Relaxed surfaces of CaZnC2O6 (R-3)

Miller indices refer to the conventional cell with roughly a = 4.9 Å, c = 16.3 Å. A slab's termination, or an adsorbate's site, needn't be the most stable one. Unless it was free, the lattice is the bulk crystal's, which may come from another functional.

A (10-14) slab (8 C, 4 Ca, 24 O and 4 Zn atoms), relaxed in r2SCAN:
40
Lattice="4.8113 0 0 0 7.7043 0 0 0 25.4415" pbc="T T F"
O 4.36 7.423 7.628
O 0.859 3.61 7.752
C 0.057 0.677 8.267
O 1.357 0.806 8.32
O 3.607 4.279 8.319
Ca 2.434 6.369 8.41
C 0.086 4.328 8.455
Zn 2.411 2.58 8.555
O 4.139 1.51 8.957
O 0.588 5.189 9.295
O 1.892 2.807 10.516
O 3.174 6.678 10.594
Ca 4.772 1.648 11.228
O 1.139 7.312 11.243
C 2.44 3.706 11.262
O 3.723 3.774 11.312
Zn 0.027 5.534 11.258
C 2.417 7.386 11.361
O 1.715 4.478 11.979
O 2.944 0.51 12.186
O 4.273 5.885 13.256
O 0.69 1.916 13.462
O 3.494 2.62 14.13
C 4.8 6.712 14.08
Zn 2.379 0.86 14.184
C 4.777 2.688 14.179
Ca 2.445 4.747 14.213
O 1.267 6.787 14.198
O 4.043 7.42 14.847
O 0.514 3.588 14.925
O 1.818 1.205 16.147
O 3.078 4.884 16.484
Zn 4.806 3.814 16.887
Ca 4.783 0.025 17.032
C 2.319 2.066 16.986
O 3.61 2.115 17.122
O 1.048 5.589 17.121
C 2.348 5.717 17.175
O 1.547 2.785 17.69
O 2.857 6.675 17.814

A (0001) slab (12 C, 6 Ca, 36 O and 6 Zn atoms), relaxed in r2SCAN:
60
Lattice="4.8113 0 0 0 8.3335 0 0 0 31.0328" pbc="T T F"
O 2.815 7.647 7.63
Zn 4.629 7.997 7.929
O 1.009 6.54 8.306
C 2.315 6.659 8.309
O 0.748 1.163 8.545
O 3.646 2.318 8.536
C 0.067 2.295 8.756
O 3.004 5.854 8.966
O 0.754 3.247 9.239
Ca 0.09 5.294 10.119
Ca 2.309 1.644 10.23
O 4.116 7.263 11.444
O 4.31 1.159 11.502
O 1.324 8.214 11.487
C 0.035 8.315 11.503
O 3.675 4.018 11.647
O 1.855 5.317 11.691
C 2.402 4.165 11.763
O 1.677 3.111 11.868
Zn 2.434 6.967 12.766
Zn 4.784 2.763 12.914
O 2.969 0.197 14.024
C 4.799 5.583 14.049
O 3.514 5.69 14.047
O 0.722 6.636 14.035
C 2.425 1.36 14.067
O 1.149 1.482 14.11
O 3.177 2.404 14.141
O 0.521 4.415 14.129
Ca 0 0 15.516
Ca 2.406 4.167 15.516
O 4.29 3.918 16.904
O 1.634 5.93 16.892
O 3.663 6.852 16.923
O 4.089 1.697 16.998
O 1.297 2.644 16.986
C 0.012 2.751 16.984
C 2.387 6.973 16.966
O 1.843 8.136 17.009
Zn 0.027 5.57 18.118
Zn 2.377 1.366 18.266
O 3.135 5.222 19.165
O 2.957 3.017 19.342
C 2.41 4.169 19.27
O 1.136 4.315 19.386
C 4.776 0.018 19.53
O 3.488 0.119 19.546
O 0.501 7.175 19.531
O 0.695 1.07 19.589
Ca 2.502 6.689 20.803
Ca 4.721 3.039 20.914
O 4.057 5.087 21.794
O 1.807 2.48 22.067
C 4.745 6.039 22.277
O 1.165 6.016 22.497
O 4.064 7.17 22.487
C 2.497 1.674 22.723
O 3.802 1.794 22.727
Zn 0.183 0.336 23.103
O 1.996 0.686 23.403
